Relaxed surfaces of Ga3Ta12C8HgSn (P3m1)

Miller indices refer to the conventional cell with roughly a = 3.1 Å, c = 41.3 Å. A slab's termination, or an adsorbate's site, needn't be the most stable one. Unless it was free, the lattice is the bulk crystal's, which may come from another functional.

A (0001) slab (8 C, 3 Ga, 1 Hg, 1 Sn and 12 Ta atoms), relaxed in r2SCAN with the first 19 atoms held:
25
Lattice="3.1149 0 0 -1.5575 2.6976 0 0 0 53.0453" pbc="T T F"
Ta 1.557 0.899 12.4
C 0 1.798 13.704
Ta 0 0 14.948
Ga 1.557 0.899 17.115
Ta 0 0 19.278
C 0 1.798 20.53
Ta 1.557 0.899 21.834
C 0 0 23.136
Ta 0 1.798 24.387
Ga 1.557 0.899 26.55
Ta 0 1.798 28.711
C 0 0 29.965
Ta 1.557 0.899 31.27
C 0 1.798 32.571
Ta 0 0 33.822
Ga 1.557 0.899 35.987
Ta 0 0 38.142
C 0 1.798 39.377
Ta 1.557 0.899 40.695
Sn 1.557 0.899 7.334
Ta 0 1.798 9.863
C 0 0 11.088
C 0 0 42.007
Ta 0 1.798 43.196
Hg 1.557 0.899 45.622
